Relaxed structures from a DFT study of these cases:
- Zn (P63/mmc)
- pseudomorphic Zn on V(110)

They can include metastable forms and reference structures, such as a clean host or a free molecule. Learned potentials proposed many of the starting structures, and made any amorphous part.

Whole layers (V8Zn, net moment 0.6 μB), relaxed in r2SCAN+rVV10 with the first 2 atoms held:
9
Lattice="2.5766 0 0 1.7177 2.4292 0 0 0 36.7" pbc="T T F"
V 0 0 2
V 0.859 1.215 4.104
V 1.716 2.427 6.197
V 3.432 1.211 8.301
V 4.29 2.424 10.403
V 3.43 1.208 12.516
V 4.287 2.422 14.621
V 3.427 1.207 16.634
Zn 4.285 2.422 18.824

Whole layers (V8Zn), relaxed in PBEsol with the first 2 atoms held:
9
Lattice="2.5623 0 0 1.7082 2.4158 0 0 0 36.4963" pbc="T T F"
V 0 0 1.989
V 0.854 1.208 4.081
V 0.001 0 6.15
V 0.857 1.208 8.244
V 0.004 0.001 10.331
V 0.86 1.21 12.432
V 0.006 0.002 14.524
V 0.861 1.21 16.525
Zn 0.006 0.003 18.717

Whole layers (V8Zn), relaxed in rev-vdW-DF2 with the first 2 atoms held:
9
Lattice="2.5773 0 0 1.7182 2.4299 0 0 0 36.7099" pbc="T T F"
V 0 0 2.001
V 0.859 1.215 4.105
V 0.003 0 6.188
V 0.866 1.215 8.295
V 0.011 0.001 10.397
V 0.873 1.217 12.51
V 0.016 0.002 14.615
V 0.875 1.217 16.628
Zn 0.014 0.004 18.856

Whole layers (V8Zn), relaxed in RPBE with the first 2 atoms held:
9
Lattice="2.6165 0 0 1.7443 2.4669 0 0 0 37.2685" pbc="T T F"
V 0 0 2.031
V 0.872 1.233 4.167
V 2.614 0.001 6.28
V 3.485 1.235 8.418
V 2.613 0.001 10.552
V 3.484 1.235 12.693
V 2.609 0.002 14.835
V 3.481 1.236 16.869
Zn 1.747 2.463 19.135

Whole layers (V8Zn2, net moment 1 μB), relaxed in r2SCAN+rVV10 with the first 2 atoms held:
10
Lattice="2.5766 0 0 1.7177 2.4292 0 0 0 36.7" pbc="T T F"
V 0 0 2
V 0.859 1.215 4.104
V 0.003 0.001 6.197
V 0.863 1.216 8.302
V 0.005 0.001 10.405
V 0.865 1.217 12.517
V 0.007 0.002 14.62
V 0.867 1.216 16.649
Zn 0.008 0.002 18.83
Zn 0.87 1.215 21.138

Whole layers (V8Zn2), relaxed in PBEsol with the first 2 atoms held:
10
Lattice="2.5623 0 0 1.7082 2.4158 0 0 0 36.4963" pbc="T T F"
V 0 0 1.989
V 0.854 1.208 4.081
V 2.561 0 6.151
V 3.414 1.209 8.247
V 2.559 0.003 10.335
V 3.413 1.213 12.435
V 2.559 0.006 14.527
V 3.414 1.214 16.547
Zn 2.544 0.017 18.729
Zn 1.075 1.056 21.048

Whole layers (V8Zn2), relaxed in rev-vdW-DF2 with the first 2 atoms held:
10
Lattice="2.5773 0 0 1.7182 2.4299 0 0 0 36.7099" pbc="T T F"
V 0 0 2
V 0.859 1.215 4.105
V 2.577 0.001 6.188
V 3.436 1.217 8.296
V 2.576 0.002 10.398
V 3.434 1.218 12.51
V 2.575 0.004 14.614
V 3.435 1.218 16.647
Zn 2.553 0.02 18.855
Zn 1.147 1.014 21.265

Whole layers (V8Zn2), relaxed in RPBE with the first 2 atoms held:
10
Lattice="2.6165 0 0 1.7443 2.4669 0 0 0 37.2685" pbc="T T F"
V 0 0 2.031
V 0.872 1.233 4.167
V 1.744 2.465 6.279
V 0.871 1.229 8.418
V 1.743 2.459 10.552
V 0.871 1.224 12.693
V 1.744 2.455 14.836
V 0.873 1.22 16.889
Zn 2.597 0.002 19.135
Zn 1.098 1.063 21.61

Whole layers (V8Zn2, net moment 1 μB), relaxed in r2SCAN+rVV10 with the first 2 atoms held:
10
Lattice="2.5766 0 0 1.7177 2.4292 0 0 0 36.7" pbc="T T F"
V 0 0 2
V 0.859 1.215 4.104
V 0.001 0.002 6.196
V 3.439 1.22 8.301
V 2.582 0.011 10.403
V 3.442 1.23 12.515
V 2.585 0.017 14.618
V 3.445 1.231 16.647
Zn 2.577 0.024 18.828
Zn 0.984 1.15 21.133

Whole layers (V8Zn3), relaxed in PBEsol with the first 2 atoms held:
11
Lattice="2.5623 0 0 1.7082 2.4158 0 0 0 36.4963" pbc="T T F"
V 0 0 1.989
V 0.854 1.208 4.081
V 2.562 0.002 6.151
V 3.417 1.212 8.245
V 2.564 0.007 10.333
V 3.418 1.217 12.434
V 2.564 0.01 14.527
V 3.421 1.216 16.554
Zn 2.522 0.04 18.725
Zn 1.239 0.95 20.971
Zn 1.746 2.403 23.295

Whole layers (V8Zn3), relaxed in rev-vdW-DF2 with the first 2 atoms held:
11
Lattice="2.5773 0 0 1.7182 2.4299 0 0 0 36.7099" pbc="T T F"
V 0 0 2
V 0.859 1.215 4.105
V 0.002 0.002 6.188
V 0.864 1.219 8.294
V 0.008 0.006 10.394
V 0.869 1.223 12.507
V 0.011 0.009 14.613
V 0.874 1.223 16.653
Zn 2.545 0.041 18.848
Zn 1.291 0.93 21.159
Zn 0.02 0.007 23.574

Whole layers (V8Zn3), relaxed in RPBE with the first 2 atoms held:
11
Lattice="2.6165 0 0 1.7443 2.4669 0 0 0 37.2685" pbc="T T F"
V 0 0 2.031
V 0.872 1.233 4.167
V 0.001 0.001 6.279
V 0.875 1.234 8.418
V 0.003 0.001 10.552
V 0.877 1.235 12.693
V 0.007 0.002 14.838
V 0.882 1.234 16.897
Zn 2.581 0.033 19.131
Zn 1.282 0.955 21.497
Zn 1.8 2.44 23.971

Whole layers (V8Zn3, net moment 1.1 μB), relaxed in r2SCAN+rVV10 with the first 2 atoms held:
11
Lattice="2.5766 0 0 1.7177 2.4292 0 0 0 36.7" pbc="T T F"
V 0 0 2
V 0.859 1.215 4.104
V 2.575 0.002 6.196
V 3.434 1.218 8.301
V 2.575 0.004 10.403
V 3.436 1.22 12.516
V 2.578 0.005 14.621
V 0.862 1.219 16.658
Zn 2.541 0.031 18.828
Zn 1.225 0.961 21.059
Zn 1.824 2.36 23.371

Whole layers (V8Zn, net moment 0.4 μB), relaxed in PBEsol with the first 2 atoms held:
9
Lattice="2.5623 0 0 1.7082 2.4158 0 0 0 36.4963" pbc="T T F"
V 0 0 1.989
V 0.854 1.208 4.081
V 1.709 2.415 6.154
V 0.855 1.206 8.245
V 1.708 2.413 10.34
V 0.856 1.204 12.432
V 1.716 2.407 14.465
Zn 0.87 1.193 16.665
V 1.972 2.226 18.858

Whole layers (V8Zn, net moment 0.4 μB), relaxed in rev-vdW-DF2 with the first 2 atoms held:
9
Lattice="2.5773 0 0 1.7182 2.4299 0 0 0 36.7099" pbc="T T F"
V 0 0 2.001
V 0.859 1.215 4.105
V 1.72 2.429 6.191
V 0.862 1.215 8.292
V 0.003 0.001 10.399
V 0.863 1.215 12.503
V 1.727 2.426 14.548
Zn 0.874 1.207 16.771
V 2.004 2.23 18.992

Whole layers (V8Zn, net moment 0.9 μB), relaxed in RPBE with the first 2 atoms held:
9
Lattice="2.6165 0 0 1.7443 2.4669 0 0 0 37.2685" pbc="T T F"
V 0 0 2.031
V 0.872 1.233 4.167
V 1.745 2.466 6.281
V 0.872 1.233 8.419
V 2.616 0 10.558
V 0.873 1.232 12.696
V 1.749 2.463 14.766
Zn 0.888 1.222 17.034
V 2.029 2.265 19.286

Whole layers (V8Zn, net moment 3 μB), relaxed in r2SCAN+rVV10 with the first 2 atoms held:
9
Lattice="2.5766 0 0 1.7177 2.4292 0 0 0 36.7" pbc="T T F"
V 0 0 2
V 0.859 1.215 4.104
V 1.717 2.429 6.2
V 3.434 1.214 8.301
V 4.291 2.428 10.41
V 3.431 1.214 12.509
V 4.289 2.428 14.559
Zn 3.429 1.215 16.774
V 2.564 0.004 18.968
